Relaxed surfaces of LiAsSe2 (Cc)

Miller indices refer to the conventional cell with roughly a = 12.3 Å, b = 5.5 Å, c = 5.6 Å, beta = 113.1°. A slab's termination, or an adsorbate's site, needn't be the most stable one. Unless it was free, the lattice is the bulk crystal's, which may come from another functional.

A (010) slab (6 As, 6 Li and 12 Se atoms), relaxed in r2SCAN+rVV10 with the first 16 atoms held:
24
Lattice="5.575 0 0 0.7427 11.3735 0 0 0 22.5499" pbc="T T F"
As 5.464 2.446 9.716
Se 3.033 2.919 9.724
Se 0.01 0.123 9.82
Li 3.133 5.675 9.801
Se 0.381 5.809 9.958
Li 3.504 11.362 9.978
As 5.836 8.133 10.063
Se 3.405 8.606 10.055
As 3.048 8.133 12.487
Se 0.617 8.606 12.495
Se 3.169 5.809 12.591
Li 6.292 11.362 12.572
Se 2.797 0.123 12.729
Li 5.92 5.675 12.749
As 2.677 2.446 12.834
Se 0.246 2.919 12.826
Se 2.776 0.082 7.134
Li 5.525 0.259 7.286
As 2.657 2.387 7.305
Se 0.25 2.874 7.31
As 5.445 2.387 15.245
Se 3.037 2.874 15.24
Li 2.738 0.259 15.264
Se 5.564 0.082 15.416

A (010) slab with H added as an adsorbate (6 As, 1 H, 6 Li and 12 Se atoms, net moment 0.3 μB), relaxed in r2SCAN+rVV10 with the first 12 atoms held:
25
Lattice="5.575 0 0 0.7427 11.3735 0 0 0 22.5499" pbc="T T F"
Se 2.776 0.082 5.884
Li 5.525 0.259 6.036
As 2.657 2.387 6.055
Se 0.25 2.874 6.06
As 5.464 2.446 8.466
Se 3.033 2.919 8.474
Se 0.01 0.123 8.57
Li 3.133 5.675 8.551
Se 0.381 5.809 8.708
Li 3.504 11.362 8.728
As 5.836 8.133 8.813
Se 3.405 8.606 8.805
Li 5.931 5.66 11.242
Li 5.527 0.048 11.38
Se 2.801 0.211 11.385
As 2.926 8.483 11.441
Se 0.605 8.632 11.362
As 2.67 2.553 11.637
Se 0.261 2.987 11.694
Se 3.176 6.009 11.683
H 3.201 6.031 13.154
Li 2.745 0.226 13.94
Se 3.06 2.839 14.131
Se 5.569 0.064 14.163
As 5.439 2.384 14.19

A (010) slab with H added as an adsorbate (6 As, 1 H, 6 Li and 12 Se atoms, net moment 0.3 μB), relaxed in r2SCAN+rVV10 with the first 12 atoms held:
25
Lattice="5.575 0 0 0.7427 11.3735 0 0 0 22.5499" pbc="T T F"
Se 2.776 0.082 5.884
Li 5.525 0.259 6.036
As 2.657 2.387 6.055
Se 0.25 2.874 6.06
As 5.464 2.446 8.466
Se 3.033 2.919 8.474
Se 0.01 0.123 8.57
Li 3.133 5.675 8.551
Se 0.381 5.809 8.708
Li 3.504 11.362 8.728
As 5.836 8.133 8.813
Se 3.405 8.606 8.805
As 3.031 8.117 11.231
Se 0.605 8.571 11.23
Li 5.865 5.605 11.253
Se 2.664 0.136 11.36
Se 5.725 2.927 11.393
Se 3.132 5.812 11.398
Li 6.161 11.321 11.374
As 2.507 2.474 11.653
Li 2.376 0.005 13.88
Se 2.624 2.628 14.153
Se 5.98 11.162 14.198
As 5.002 2.101 14.258
H 5.026 2.364 15.767

A (010) slab with H added as an adsorbate (6 As, 1 H, 6 Li and 12 Se atoms, net moment 0.3 μB), relaxed in r2SCAN+rVV10 with the first 12 atoms held:
25
Lattice="5.575 0 0 0.7427 11.3735 0 0 0 22.5499" pbc="T T F"
Se 2.776 0.082 5.884
Li 5.525 0.259 6.036
As 2.657 2.387 6.055
Se 0.25 2.874 6.06
As 5.464 2.446 8.466
Se 3.033 2.919 8.474
Se 0.01 0.123 8.57
Li 3.133 5.675 8.551
Se 0.381 5.809 8.708
Li 3.504 11.362 8.728
As 5.836 8.133 8.813
Se 3.405 8.606 8.805
As 2.927 8.011 11.085
Se 6.038 8.64 11.22
Li 0.374 5.637 11.269
Li 6.284 11.344 11.327
Se 2.78 0.136 11.385
Se 3.215 5.74 11.398
H 4.317 8.713 11.602
As 2.67 2.461 11.695
Se 0.235 2.905 11.714
Li 2.73 0.105 13.931
As 5.438 2.254 14.118
Se 3.023 2.706 14.138
Se 6.294 11.311 14.131

A (010) slab with H added as an adsorbate (6 As, 1 H, 6 Li and 12 Se atoms, net moment 1 μB), relaxed in r2SCAN+rVV10 with the first 12 atoms held:
25
Lattice="5.575 0 0 0.7427 11.3735 0 0 0 22.5499" pbc="T T F"
Se 2.776 0.082 5.884
Li 5.525 0.259 6.036
As 2.657 2.387 6.055
Se 0.25 2.874 6.06
As 5.464 2.446 8.466
Se 3.033 2.919 8.474
Se 0.01 0.123 8.57
Li 3.133 5.675 8.551
Se 0.381 5.809 8.708
Li 3.504 11.362 8.728
As 5.836 8.133 8.813
Se 3.405 8.606 8.805
Li 5.758 5.549 11.27
Se 6.034 8.523 11.29
Li 6.24 11.263 11.343
Se 2.751 0.066 11.37
As 2.817 7.964 11.474
Se 3.033 5.665 11.562
As 2.623 2.385 11.752
Se 0.183 2.803 11.762
H 2.894 8.401 12.959
Li 3.456 11.354 13.923
Se 6.263 11.187 14.139
As 5.393 2.128 14.163
Se 2.976 2.57 14.197

A (010) slab (6 As, 6 Li and 12 Se atoms), relaxed in r2SCAN+rVV10 with the first 12 atoms held:
24
Lattice="5.575 0 0 0.7427 11.3735 0 0 0 22.5499" pbc="T T F"
Se 2.776 0.082 5.884
Li 5.525 0.259 6.036
As 2.657 2.387 6.055
Se 0.25 2.874 6.06
As 5.464 2.446 8.466
Se 3.033 2.919 8.474
Se 0.01 0.123 8.57
Li 3.133 5.675 8.551
Se 0.381 5.809 8.708
Li 3.504 11.362 8.728
As 5.836 8.133 8.813
Se 3.405 8.606 8.805
As 3.046 8.121 11.232
Se 0.618 8.576 11.234
Li 5.901 5.659 11.282
Li 6.288 11.315 11.345
Se 2.79 0.141 11.376
Se 3.155 5.819 11.407
As 2.684 2.466 11.678
Se 0.245 2.91 11.7
Li 2.777 0.097 13.922
As 5.458 2.262 14.106
Se 3.044 2.708 14.12
Se 0.747 11.32 14.126

A (010) slab (6 As, 6 Li and 12 Se atoms), relaxed in HSE06+D4 with the first 12 atoms held:
24
Lattice="5.575 0 0 0.7427 11.3735 0 0 0 22.5499" pbc="T T F"
Se 2.776 0.082 5.884
Li 5.525 0.259 6.036
As 2.657 2.387 6.055
Se 0.25 2.874 6.06
As 5.464 2.446 8.466
Se 3.033 2.919 8.474
Se 0.01 0.123 8.57
Li 3.133 5.675 8.551
Se 0.381 5.809 8.708
Li 3.504 11.362 8.728
As 5.836 8.133 8.813
Se 3.405 8.606 8.805
Li 5.87 5.664 11.233
As 3.046 8.126 11.198
Se 0.625 8.57 11.203
Se 2.799 0.147 11.325
Se 3.152 5.82 11.324
Li 6.269 11.309 11.296
As 2.694 2.472 11.583
Se 0.268 2.925 11.605
Li 2.745 0.148 13.839
As 5.469 2.312 13.984
Se 3.06 2.74 14.002
Se 0.755 11.369 14.004

A (010) slab with H added as an adsorbate (6 As, 1 H, 6 Li and 12 Se atoms, net moment 1 μB), relaxed in HSE06+D4 with the first 12 atoms held:
25
Lattice="5.575 0 0 0.7427 11.3735 0 0 0 22.5499" pbc="T T F"
Se 2.776 0.082 5.884
Li 5.525 0.259 6.036
As 2.657 2.387 6.055
Se 0.25 2.874 6.06
As 5.464 2.446 8.466
Se 3.033 2.919 8.474
Se 0.01 0.123 8.57
Li 3.133 5.675 8.551
Se 0.381 5.809 8.708
Li 3.504 11.362 8.728
As 5.836 8.133 8.813
Se 3.405 8.606 8.805
Li 5.882 5.632 11.212
As 3.04 8.11 11.193
Se 0.618 8.561 11.204
Se 2.698 0.136 11.289
Se 0.223 2.945 11.342
Se 3.155 5.807 11.322
Li 6.186 11.295 11.332
As 2.596 2.472 11.529
Li 2.423 0.063 13.784
Se 2.717 2.666 13.994
As 5.102 2.169 14.096
Se 6.06 11.23 14.078
H 5.152 2.472 15.601
